Relaxed surfaces of CuP7Al4 (I41/a)

Miller indices refer to the conventional cell with roughly a = 7.2 Å, c = 18.5 Å. A slab's termination, or an adsorbate's site, needn't be the most stable one. Unless it was free, the lattice is the bulk crystal's, which may come from another functional.

A (113) slab (48 Al, 12 Cu and 84 P atoms), relaxed in r2SCAN+rVV10:
144
Lattice="10.2713 0 0 5.1357 23.86 0 0 0 26.8163" pbc="T T F"
P 7.559 9.219 6.871
P 9.385 10.481 7.174
P 7.833 1.673 7.434
P 8.989 14.994 7.653
P 0.973 3.403 7.866
Al 8.961 12.668 8.046
Al 7.905 7.285 8.12
P 10.921 13.959 8.139
P 6.894 23.571 8.294
Cu 2.444 1.867 8.549
P 6.19 9.057 8.68
P 7.583 18.835 8.7
Al 12.41 23.788 8.747
P 6.899 5.279 8.847
P 9.299 20.249 8.787
Al 9.569 2.243 8.949
Al 6.642 2.943 8.923
P 10.148 7.214 8.885
Al 10.561 9.495 8.884
P 12.875 18.841 9.038
Al 1.151 5.251 9.055
Cu 5.582 7.029 9.322
P 4.492 2.064 9.404
Al 8.418 16.566 9.362
Al 8.443 22.31 9.536
Al 4.372 20.232 9.617
P 0.227 0.123 9.765
P 13.648 17.052 9.817
P 14.008 22.451 9.766
P 5.218 0.033 9.931
P 7.764 12.103 9.968
P 11.235 13.746 10.323
Al 10.886 19.381 10.293
P 6.229 19.107 10.454
Al 7.097 9.963 10.602
Cu 12.791 12.214 10.648
P 11.96 10.131 10.667
P 7.758 5.313 10.889
P 2.583 5.381 10.944
Al 11.855 15.887 10.854
P 10.055 17.301 10.899
P 6.874 15.701 11.018
Cu 5.185 17.148 11.004
P 8.49 3.214 11.069
P 4.229 6.87 11.089
Al 9.582 6.945 11.166
Al 3.401 3.074 11.275
Al 6.538 13.449 11.355
Al 9.482 12.662 11.456
P 4.452 12.398 11.673
P 7.829 22.283 11.791
Cu 12.987 22.282 11.821
Al 3.356 8.904 11.86
Al 6.108 23.802 12.016
P 11.272 23.825 11.952
P 8.706 8.947 12.058
P 10.313 10.463 12.123
P 5.254 10.394 12.153
Al 7.051 20.184 12.348
P 11.934 20.283 12.283
Al 6.829 2.155 12.442
P 11.186 5.652 12.392
Al 5.915 5.785 12.421
P 1.661 2.112 12.6
Cu 10.195 3.586 12.668
P 5.097 3.649 12.779
P 12.741 15.571 13.036
P 4.143 17.029 12.994
P 7.707 15.682 13.053
Al 9.608 17.167 13.173
Al 9.498 22.905 13.26
P 8.345 13.58 13.386
P 14.765 22.694 13.43
Al 3.341 13.37 13.556
Al 13.502 19.108 13.643
P 8.696 19.246 13.822
P 5.132 20.593 13.764
P 10.369 20.703 13.781
P 2.607 8.765 14.037
Cu 7.78 8.828 14.149
P 6.042 10.303 14.216
Al 1.788 6.63 14.396
P 6.789 6.763 14.424
Al 11.145 10.26 14.375
P 11.177 15.992 14.533
Al 5.788 16.091 14.468
P 2.45 2.021 14.663
P 7.662 1.952 14.693
P 9.269 3.468 14.759
Al 6.731 12.473 14.801
P 11.838 12.45 14.864
Al 4.347 3.511 14.956
P 5.01 13.992 15.025
Cu 10.123 13.993 14.995
P 3.251 0.017 15.144
Al 13.629 23.613 15.36
Al 4.302 9.341 15.541
Al 6.301 22.826 15.462
P 3.475 5.545 15.727
Al 8.392 5.47 15.65
P 9.485 9.2 15.748
Cu 7.654 19.127 15.812
P 5.965 20.574 15.798
P 5.12 7.034 15.872
P 10.217 7.101 15.928
P 13.056 18.974 15.918
Al 11.255 20.388 15.962
P 6.015 2.284 16.149
Cu 5.184 0.201 16.169
Al 0.606 2.452 16.214
P 6.611 17.168 16.362
Al 12.224 16.894 16.524
P 11.875 22.529 16.494
P 10.211 0.312 16.848
P 12.757 12.382 16.885
P 9.103 13.823 17.05
P 9.463 19.223 16.999
P 7.477 12.292 17.051
Al 8.467 16.043 17.2
Al 4.396 13.965 17.28
P 3.211 10.351 17.412
Cu 2.121 5.385 17.494
Al 4.421 19.709 17.455
Al 6.553 7.164 17.761
P 10.236 17.434 17.778
Al 7.414 2.92 17.932
P 7.826 5.201 17.931
Al 11.333 9.472 17.893
Al 8.406 10.172 17.867
P 11.076 7.136 17.969
P 3.541 16.025 18.029
P 1.514 3.358 18.136
Al 10.701 12.487 18.069
P 5.256 17.439 18.116
Cu 5.259 10.548 18.268
P 5.945 12.703 18.522
Al 10.07 5.13 18.696
P 12.189 22.316 18.677
Al 14.149 23.607 18.77
P 6.73 9.012 18.95
P 14.122 21.281 19.163
P 10.141 10.742 19.382
P 8.59 1.934 19.642
P 10.415 3.196 19.946

A (321) slab (48 Al, 12 Cu and 84 P atoms), relaxed in r2SCAN+rVV10:
144
Lattice="10.4573 0 0 -2.1534 22.9503 0 0 0 26.1242" pbc="T T F"
P 2.369 6.162 7.047
P -1.286 21.152 7.14
Al 1.628 0.3 7.602
P 5.978 8.068 7.585
P 5.988 11.925 7.62
P 6.918 16.733 7.721
Al 3.631 8.027 7.786
P -0.2 12.735 7.753
P 3.672 1.383 7.893
Al 7.975 13.036 7.905
Cu -0.037 19.608 8.138
P 0.394 17.421 8.156
P 4.648 22.182 8.184
Al 3.956 5.167 8.309
P 5.288 17.877 8.533
P 10.286 1.38 8.568
Cu 0.337 10.735 8.596
P 4.195 12.81 8.638
Al 6.715 10.025 8.856
Al 7.999 1.039 8.958
P 2.171 9.463 8.971
Al 1.106 5.9 9.076
P 5.709 6.463 9.134
P 7.787 15.02 9.133
Al 8.742 17.301 9.11
Al 8.096 21.9 9.086
Al 2.514 22.588 9.197
P 3.694 3.085 9.341
P 9.247 6.638 9.269
Al 3.881 16.276 9.3
Al -0.517 13.949 9.735
Cu 7.586 5.281 9.798
P 1.081 20.703 9.789
P 8.98 10.264 9.896
P 1.663 16.92 9.878
P 5.89 21.47 9.929
Al 3.488 11.055 10.137
P 7.549 3.047 10.19
P 4.429 14.265 10.31
P 1.918 3.978 10.367
P 1.684 7.811 10.39
Cu 5.717 19.162 10.409
Al 0.628 2.025 10.66
P 5.411 9.903 10.768
P -0.748 21.443 10.857
Al -0.566 8.366 10.994
Al 5.393 2.72 11.078
Al 5.105 7.645 11.105
Al 6.611 14.483 11.077
P 0.888 15.271 11.146
P 7.671 18.163 11.061
P 9.22 12.083 11.218
Al 1.941 18.943 11.18
P 5.158 0.431 11.333
P 8.678 6.339 11.626
P 9.041 2.622 11.784
Cu 2.751 14.16 11.842
P 3.014 7.169 12.011
P 4.123 18.991 12.049
Al 5.025 22.446 11.954
P 1.508 0.309 12.116
P 2.564 11.925 12.167
Cu 2.681 4.921 12.296
Al -1.453 19.611 12.303
P 7.468 12.698 12.41
P 7.01 16.495 12.364
P 6.809 7.155 12.685
Al 6.143 10.76 12.771
P 4.629 3.94 12.945
Al 0.393 11.501 12.97
P 0.544 18.666 12.984
Al 3.661 0.327 13.067
Al 9.503 4.607 13.057
P 0.009 9.219 13.141
P 8.535 0.994 13.18
Al 0.16 16.384 13.154
Al 4.868 17.125 13.353
P 4.201 20.73 13.439
P 3.543 15.187 13.714
Cu 0.026 0.014 13.828
Al 2.007 8.274 13.821
P 4.001 11.39 13.76
P 1.198 4.625 14.008
P 8.447 15.96 13.958
P 6.887 8.894 14.075
P 7.996 20.716 14.113
Al 5.986 5.439 14.17
P 4.123 2.313 14.34
Cu 8.259 13.725 14.282
P 2.333 21.546 14.498
P 8.006 4.504 14.792
Al 9.069 8.942 14.944
P 1.79 15.802 14.906
Al 7.77 2.215 15.046
P -0.335 12.615 14.978
Al 4.399 13.402 15.047
Al 5.906 20.24 15.019
P 3.34 9.722 15.063
Al 1.119 19.519 15.13
P 1.301 6.443 15.267
P 5.599 17.982 15.356
Al 2.078 2.91 15.464
Cu 5.293 8.723 15.715
P -1.131 20.074 15.734
P 0.789 0.956 15.757
P 6.581 13.62 15.814
P 5.615 1.887 15.934
Al 7.522 16.83 15.987
P 5.12 6.415 16.195
P 9.348 10.966 16.246
P 2.03 17.621 16.228
P -0.528 7.182 16.336
Cu 3.425 22.604 16.326
Al 1.071 13.936 16.389
P 9.47 1.85 16.783
Al 7.129 11.61 16.825
Al 8.497 5.297 16.927
P 1.764 21.247 16.855
Al 2.915 5.985 17.038
Al 2.269 10.584 17.014
P 3.223 12.865 16.991
P 5.301 21.422 16.99
Al -0.553 21.985 17.049
Al 5.165 3.895 17.166
P -1.617 18.422 17.153
Al 4.296 17.86 17.268
P 6.815 15.075 17.486
Cu 0.216 17.15 17.528
P 2.878 3.555 17.556
P 5.723 10.008 17.591
Al 7.054 22.718 17.815
P 6.362 5.703 17.94
Cu 0.59 8.278 17.986
P 0.159 10.464 17.968
P 9.492 3.552 18.231
Al 3.035 14.85 18.22
Al 7.38 19.858 18.338
P 4.093 11.152 18.403
P 0.753 15.15 18.371
Al 1.079 4.634 18.522
P 5.023 15.96 18.504
P 5.032 19.817 18.539
P 1.84 6.733 18.985
P -1.816 21.723 19.077
